Relaxed structures from a DFT study of an O vacancy near the interface of nitrided SiO2 on the polar faces of 4H-SiC

They can include metastable forms and reference structures, such as a clean host or a free molecule. Learned potentials proposed many of the starting structures, and made any amorphous part.

A periodic cell (C166H6N26O123Si244, charge +1, net moment 1 μB), relaxed in HSE06:
565
Lattice="10.6704 11.089 0 -11.524 11.089 0 -0.4669 -0.38 26.8402" pbc="T T T"
C 7.562 11.767 0.553
C 3.288 7.269 0.703
C 0.206 7.919 0.701
C -3.555 11.721 0.654
C -9.5 13.128 0.723
C 1.632 13.127 0.743
C -1.442 13.926 0.699
C 2.85 18.351 0.704
C -0.241 18.979 0.677
C -0.972 2.92 0.814
C -4.763 6.505 0.757
C 0.763 16.108 0.848
C -5.188 17.576 0.753
C 1.209 5.037 0.88
N -2.729 8.757 0.929
N 8.367 8.758 0.897
N -5.696 9.534 0.907
N 5.405 9.542 0.888
N -0.553 10.932 0.908
N -6.527 12.435 0.943
N -4.436 14.655 0.949
N -0.983 22.03 0.909
N -1.853 5.801 1.035
N -8.654 10.218 0.958
N 2.454 10.22 0.962
N 4.582 12.442 0.951
N 6.667 14.676 0.989
N -7.337 15.346 0.987
N 3.764 15.349 0.995
N -2.279 16.873 0.993
Si -6.082 7.821 1.314
Si 5.026 7.83 1.3
Si -1.05 9.249 1.329
Si -4.01 9.94 1.345
Si 7.102 9.984 1.27
Si -1.793 12.157 1.344
Si 9.301 12.2 1.321
Si 1.553 19.606 1.339
Si -1.485 20.345 1.297
Si 0.76 3.311 1.442
Si 2.941 5.495 1.439
Si -3.056 7.044 1.433
Si 1.993 8.523 1.355
Si -6.971 10.728 1.393
Si 4.143 10.733 1.387
Si -9.953 11.389 1.372
Si 1.163 11.381 1.375
Si -4.868 12.965 1.38
Si 6.259 12.969 1.368
Si -7.775 13.654 1.382
Si 3.35 13.657 1.408
Si 0.329 14.378 1.394
Si -2.759 15.185 1.395
Si -5.69 15.839 1.438
Si 5.415 15.847 1.444
Si 2.506 16.574 1.431
Si -3.481 18.137 1.407
Si -2.324 4.112 1.455
Si -0.164 6.224 1.489
Si -0.599 17.304 1.477
C -6.114 7.748 3.22
C 4.993 7.751 3.209
C 1.991 8.475 3.245
C -0.973 9.215 3.231
C -3.978 9.994 3.235
C 7.129 10.008 3.194
C -1.844 12.192 3.227
C 9.256 12.202 3.222
C 1.555 19.561 3.234
C -1.4 20.302 3.209
C 0.743 3.314 3.305
C -2.269 4.066 3.317
C 2.881 5.544 3.304
C -0.122 6.267 3.336
C -3.124 7.033 3.302
C -6.964 10.71 3.27
C 4.142 10.711 3.267
C -9.95 11.447 3.258
C 1.15 11.444 3.258
C -4.822 12.922 3.258
C 6.284 12.925 3.256
C -7.816 13.658 3.271
C 3.288 13.659 3.284
C 0.298 14.391 3.265
C -2.691 15.139 3.269
C -5.668 15.89 3.301
C 5.426 15.9 3.309
C 2.442 16.628 3.295
C -0.554 17.347 3.321
C -3.545 18.119 3.277
Si 0.297 1.585 3.895
Si 2.45 3.81 3.924
Si -0.553 4.54 3.937
Si -3.544 5.306 3.939
Si 4.583 6.042 3.911
Si 1.589 6.766 3.923
Si -1.411 7.514 3.925
Si -4.409 8.263 3.894
Si 6.699 8.276 3.865
Si -7.399 8.982 3.879
Si 3.71 8.984 3.878
Si 0.722 9.716 3.889
Si -2.262 10.456 3.872
Si 8.838 10.466 3.851
Si -5.259 11.206 3.903
Si 5.851 11.209 3.89
Si -8.245 11.939 3.906
Si 2.86 11.936 3.906
Si -0.129 12.667 3.891
Si -3.123 13.418 3.893
Si 7.98 13.42 3.903
Si -6.105 14.159 3.91
Si 5.003 14.161 3.913
Si 2.015 14.894 3.909
Si -0.985 15.623 3.916
Si -3.966 16.39 3.912
Si 4.147 17.126 3.915
Si 1.155 17.853 3.913
Si -1.838 18.606 3.907
Si 0.289 20.807 3.879
C 0.298 1.593 5.784
C 2.446 3.82 5.803
C -0.55 4.554 5.812
C -3.544 5.308 5.814
C 4.581 6.047 5.795
C 1.587 6.776 5.807
C -1.413 7.521 5.805
C -4.408 8.262 5.79
C 6.695 8.266 5.77
C -7.392 8.987 5.781
C 3.71 8.988 5.78
C 0.725 9.72 5.781
C -2.264 10.462 5.767
C 8.836 10.464 5.755
C -5.253 11.211 5.794
C 5.848 11.212 5.787
C -8.237 11.948 5.795
C 2.861 11.946 5.794
C -0.129 12.68 5.777
C -3.115 13.423 5.782
C 7.984 13.424 5.792
C -6.095 14.168 5.793
C 5.005 14.168 5.796
C 2.011 14.906 5.791
C -0.98 15.638 5.793
C -3.965 16.394 5.793
C 4.147 17.134 5.798
C 1.156 17.864 5.798
C -1.838 18.611 5.79
C 0.297 20.81 5.775
Si 0.735 3.321 6.415
Si -2.266 4.069 6.414
Si 2.876 5.549 6.42
Si -0.129 6.289 6.418
Si -3.121 7.032 6.431
Si -6.11 7.766 6.427
Si 4.995 7.769 6.419
Si 2.008 8.498 6.429
Si -0.98 9.242 6.421
Si -3.973 9.982 6.417
Si 7.129 9.983 6.407
Si -6.962 10.713 6.421
Si 4.141 10.714 6.417
Si -9.946 11.444 6.403
Si 1.154 11.444 6.402
Si -1.836 12.184 6.396
Si 9.262 12.183 6.398
Si -4.821 12.935 6.42
Si 6.28 12.934 6.422
Si -7.799 13.675 6.417
Si 3.298 13.675 6.41
Si 0.304 14.408 6.407
Si -2.693 15.157 6.403
Si -5.672 15.898 6.42
Si 5.422 15.898 6.429
Si 2.443 16.635 6.415
Si -0.559 17.377 6.406
Si -3.546 18.123 6.414
Si 1.576 19.587 6.426
Si -1.408 20.332 6.412
C 0.737 3.328 8.294
C -2.27 4.081 8.283
C -5.25 4.814 8.314
C 2.879 5.555 8.296
C -0.133 6.301 8.291
C -3.116 7.036 8.319
C -6.107 7.767 8.315
C 4.993 7.769 8.309
C -9.093 8.502 8.322
C 2.006 8.503 8.323
C -0.978 9.251 8.309
C -3.972 9.985 8.306
C 7.127 9.986 8.299
C -6.959 10.717 8.314
C 4.139 10.719 8.311
C -9.94 11.444 8.281
C 1.157 11.445 8.278
C -1.835 12.184 8.271
C 9.263 12.184 8.274
C -4.818 12.943 8.306
C 6.279 12.943 8.308
C -7.791 13.684 8.292
C 3.305 13.686 8.287
C 0.309 14.417 8.285
C -2.697 15.17 8.273
C -5.675 15.903 8.307
C 2.45 16.642 8.291
C -0.561 17.389 8.281
C -3.543 18.125 8.306
C -1.405 20.34 8.304
Si -1.004 2.83 8.867
Si -3.966 3.586 8.938
Si 1.165 5.089 8.893
Si -1.828 5.797 8.938
Si -4.825 6.539 8.95
Si -2.685 8.764 8.943
Si -5.678 9.486 8.95
Si 5.421 9.488 8.945
Si -11.64 10.976 8.935
Si -0.542 10.976 8.933
Si -3.538 11.711 8.933
Si 7.56 11.711 8.934
Si -6.527 12.447 8.94
Si 4.57 12.449 8.938
Si -9.488 13.159 8.889
Si 1.609 13.16 8.884
Si -1.431 13.92 8.86
Si -4.393 14.675 8.932
Si -7.379 15.409 8.948
Si 3.717 15.409 8.949
Si 0.736 16.178 8.885
Si -2.256 16.887 8.927
Si -5.251 17.629 8.942
Si -0.135 19.102 8.95
Si -3.111 19.854 8.937
Si -7.811 7.27 8.958
Si 3.289 7.272 8.958
Si 0.293 8.014 8.955
Si -8.668 10.227 8.958
Si 2.43 10.228 8.955
C -1.01 2.835 10.714
C -9.476 13.155 10.749
C 1.621 13.155 10.743
C -1.437 13.924 10.705
C 0.741 16.197 10.744
C -3.957 3.597 10.83
C 1.167 5.109 10.752
C -1.823 5.801 10.837
C -4.82 6.544 10.843
C -2.681 8.779 10.834
C -5.682 9.482 10.848
C 5.415 9.483 10.843
C -11.629 10.991 10.838
C -0.533 10.99 10.834
C -3.535 11.722 10.827
C 7.563 11.722 10.828
C -6.531 12.453 10.833
C 4.566 12.455 10.831
C -4.384 14.687 10.823
C -2.249 16.891 10.826
C -5.246 17.635 10.836
C -3.107 19.869 10.829
C -7.817 7.268 10.863
C 3.281 7.27 10.864
C 0.281 8.016 10.861
C -8.671 10.227 10.868
C 2.424 10.228 10.864
C -7.375 15.418 10.856
C 3.722 15.418 10.856
C -0.145 19.105 10.858
Si 0.734 3.335 11.143
Si 0.308 14.424 11.136
Si -1.386 1.144 11.433
Si -2.23 4.065 11.438
Si -3.104 7.049 11.44
Si -1.812 12.233 11.425
Si -4.824 12.964 11.434
Si 6.273 12.963 11.438
Si -2.655 15.156 11.425
Si -3.53 18.138 11.431
Si -5.23 4.822 11.481
Si 2.845 5.542 11.492
Si -0.12 6.278 11.495
Si -6.111 7.751 11.495
Si 4.987 7.753 11.492
Si -9.111 8.494 11.489
Si 1.985 8.497 11.488
Si -0.977 9.281 11.473
Si -3.976 10.001 11.453
Si 7.121 10 11.451
Si -6.955 10.726 11.464
Si 4.141 10.727 11.459
Si -9.931 11.484 11.505
Si 1.164 11.485 11.499
Si -7.817 13.691 11.462
Si 3.28 13.691 11.46
Si -5.656 15.913 11.474
Si 2.418 16.63 11.491
Si -0.544 17.365 11.485
Si -1.402 20.371 11.474
C 0.736 3.336 12.867
C 0.311 14.424 12.859
C -1.367 1.177 13.329
C -3.094 7.069 13.305
C -3.983 10.017 13.34
C 7.111 10.016 13.336
C 4.138 10.719 13.348
C -1.793 12.267 13.318
C -4.838 12.983 13.303
C 6.258 12.981 13.307
C -2.616 15.149 13.337
C -3.518 18.155 13.295
C -2.192 4.059 13.355
C -5.187 4.839 13.396
C 2.824 5.51 13.431
C -6.127 7.726 13.414
C 4.969 7.73 13.414
C -9.126 8.489 13.375
C 1.965 8.494 13.374
C -0.982 9.321 13.38
C -6.954 10.717 13.357
C -7.831 13.711 13.371
C 3.264 13.71 13.368
C -5.613 15.932 13.388
C 2.398 16.597 13.429
C -0.548 17.346 13.44
C -1.405 20.41 13.384
C -0.129 6.261 13.452
C -9.926 11.513 13.494
C 1.166 11.514 13.485
Si 0.36 1.847 13.889
Si -2.688 2.366 13.914
Si 2.212 3.743 13.883
Si -0.372 4.389 13.896
Si -3.427 5.342 13.927
Si -7.411 8.987 13.933
Si 3.682 8.992 13.928
Si -2.287 10.563 13.931
Si 8.805 10.562 13.939
Si -5.26 11.261 13.944
Si 5.829 11.259 13.942
Si -0.068 12.937 13.881
Si -3.11 13.46 13.897
Si 1.785 14.831 13.879
Si -0.798 15.478 13.883
Si -3.852 16.429 13.914
Si -1.837 18.678 13.948
Si -1.419 7.6 13.97
Si -4.397 8.272 13.967
Si 6.703 8.271 13.962
Si -8.181 11.988 14.005
Si 2.909 11.986 13.997
Si -6.097 14.232 13.987
Si 4.998 14.227 13.993
Si -6.544 5.967 14.053
Si 4.554 5.971 14.05
Si 1.567 6.745 14.087
Si -10.37 9.751 14.072
Si 0.714 9.757 14.068
Si 1.144 17.829 14.093
C 0.734 3.306 15.18
C 0.303 14.397 15.173
H -4.387 8.272 15.447
H 6.722 8.265 15.443
O -3.129 5.479 15.54
O 3.475 8.964 15.55
O -3.111 13.307 15.534
O -3.547 16.546 15.527
O -2.705 2.207 15.551
O -7.606 8.943 15.555
O -2.518 10.755 15.57
O 8.546 10.754 15.571
O -7.857 12.077 15.625
O 3.214 12.074 15.619
O 4.555 5.693 15.691
N -1.597 7.821 15.687
N -5.194 11.528 15.69
N 5.873 11.519 15.685
O 4.119 16.775 15.693
N -1.99 18.871 15.661
N 0.72 9.463 15.821
N -6.133 14.223 15.752
N 4.95 14.213 15.76
N 0.326 20.531 15.821
N 1.627 6.829 15.865
N 1.212 17.897 15.88
Si -3.566 11.876 16.162
Si 7.497 11.864 16.178
H 0.718 3.278 16.267
Si -8.952 8.451 16.316
Si 2.116 8.474 16.285
Si -6.444 12.582 16.282
Si 4.626 12.571 16.286
H 0.283 14.37 16.26
Si -2.105 6.354 16.437
Si -2.533 17.43 16.423
O -0.734 5.479 16.704
Si -0.63 8.828 16.731
Si -6.502 15.614 16.737
Si 4.586 15.609 16.742
O -1.17 16.564 16.744
Si -1.031 19.877 16.69
Si 0.609 6.297 17.179
Si 0.188 17.371 17.199
O -5.005 5.252 17.726
O 0.02 7.717 17.73
O -3.499 12.018 17.74
O -5.42 16.332 17.732
O -3.335 17.926 17.705
O -0.357 18.815 17.732
O -2.87 6.793 17.762
O -8.457 8.469 17.842
O 2.561 8.485 17.817
O 7.504 11.997 17.755
O -7.586 15.038 17.842
O -1.774 20.773 17.813
O -1.281 9.748 17.915
O -6.595 12.635 17.898
O 4.451 12.607 17.9
O 3.506 15.032 17.851
Si -4.693 17.564 18.485
O 1.171 5.706 18.606
Si -4.203 6.378 18.555
O 5.892 7.789 18.617
O 0.727 16.776 18.635
Si -7.533 13.68 18.734
O 0.325 0.611 18.772
O -5.048 7.734 18.828
Si 3.563 13.681 18.754
O -9.013 13.074 18.912
O -0.255 11.859 18.968
O 2.066 13.11 18.974
O -5.137 10.455 19.143
Si -3.931 11.535 19.199
Si -1.499 21.556 19.192
Si 2.415 8.922 19.345
O 6.031 10.419 19.311
Si -1.153 10.545 19.316
Si 7.224 11.517 19.257
Si -8.543 8.876 19.391
O -8.954 10.438 19.435
O 1.93 10.461 19.366
Si -9.783 11.826 19.546
Si 1.238 11.902 19.609
Si 5.492 8.93 19.7
Si -5.481 8.982 19.758
O -2.639 10.83 19.847
O 8.599 10.872 19.763
O -3.635 5.782 19.938
O -4.12 17.172 19.94
Si 0.686 6.419 20.019
O 3.903 8.911 19.965
Si 0.275 17.518 20.045
O -0.945 6.238 20.11
O 1.396 7.898 20.093
O -7.06 8.812 20.051
O -4.152 12.875 20.072
O 7.04 12.865 20.122
O -1.374 17.463 20.114
O 1.099 18.935 20.124
O -6.95 13.839 20.225
O 4.212 13.86 20.217
O -2.685 15.126 20.516
O -0.791 20.909 20.541
O -0.497 9.971 20.732
Si -2.735 16.753 20.657
Si -2.263 5.532 20.756
O -2.118 3.913 20.907
O 6.169 8.507 21.096
O -4.602 8.943 21.12
O -10.136 11.992 21.134
Si -3.644 13.986 21.13
O 1.024 12.042 21.225
Si -3.134 2.723 21.344
O 1.196 5.705 21.388
O 0.707 16.752 21.417
Si -6.4 13.743 21.73
Si 4.756 13.685 21.722
Si -10.884 10.701 21.801
O -5.01 14.583 21.771
Si 0.174 10.848 21.935
O 6.157 14.482 21.887
O 7.634 10.404 22.141
O -2.499 6.188 22.205
O -6.007 12.243 22.239
O 5.081 12.15 22.15
O -2.939 17.114 22.212
O -2.768 13.308 22.324
O -2.431 1.827 22.497
Si 6.622 9.2 22.462
Si -4.339 9.447 22.613
O -0.559 0.041 22.769
O -9.806 9.96 22.762
O -3.438 10.804 22.836
O -7.524 14.232 22.76
O 3.64 14.186 22.756
O 1.159 9.984 22.879
O -0.935 11.507 22.939
Si 1.292 5.79 22.992
Si 8.555 11.408 22.994
Si 0.85 16.796 23.021
Si -2.429 12.002 23.153
O 7.359 8.107 23.346
O -5.753 9.844 23.274
O 5.368 9.803 23.273
O -3.604 8.286 23.396
O 1.835 4.372 23.51
Si -3.318 6.704 23.469
O 2.342 6.92 23.461
Si 4.892 11.317 23.523
O 1.491 15.406 23.508
Si -3.799 17.647 23.451
O 1.828 17.99 23.49
O -4.688 5.869 23.643
Si -6.23 11.352 23.565
O -5.138 16.763 23.665
O -0.09 6.109 23.755
O 3.318 11.288 23.798
O -0.54 16.982 23.813
O -7.784 11.323 23.891
Si 3.175 3.673 24.033
Si 2.859 14.753 24.029
Si -9.067 10.379 24.143
Si 2.067 10.364 24.169
O 8.189 11.092 24.557
O 4.594 7.31 24.687
O -6.555 7.365 24.67
O 3.837 15.817 24.741
O 4.183 4.685 24.788
Si -5.785 5.947 24.814
Si 5.291 5.855 24.829
O -2.442 6.579 24.8
Si -8.152 7.529 24.796
Si 3.001 7.517 24.797
O -5.333 11.903 24.847
O 5.712 11.946 24.791
O -2.691 12.538 24.844
O -2.91 17.587 24.782
O -8.573 9.065 24.912
O 2.593 9.055 24.915
Si -0.972 6.047 25.108
O -10.018 11.242 25.108
O -8.886 13.638 25.064
O 2.4 13.632 25.109
Si -1.483 16.981 25.12
O -0.052 2.182 25.226
O 1.191 11.24 25.197
O -0.231 13.366 25.187
O -2.825 2.348 25.363
O -1.827 15.356 25.366
O -1.152 4.473 25.483
Si 7.177 11.937 25.515
Si -3.986 11.391 25.609
Si 1.42 1.663 25.685
Si 1.183 12.762 25.723
Si -1.674 13.794 25.721
Si -1.372 2.909 25.839
O 2.542 6.717 26.137
O -0.293 7.127 26.148
O 2.102 17.801 26.139
O -0.77 18.069 26.148
O -4.981 5.942 26.207
O -5.412 16.939 26.212
H 0.777 4.665 26.63
H 0.347 15.759 26.598
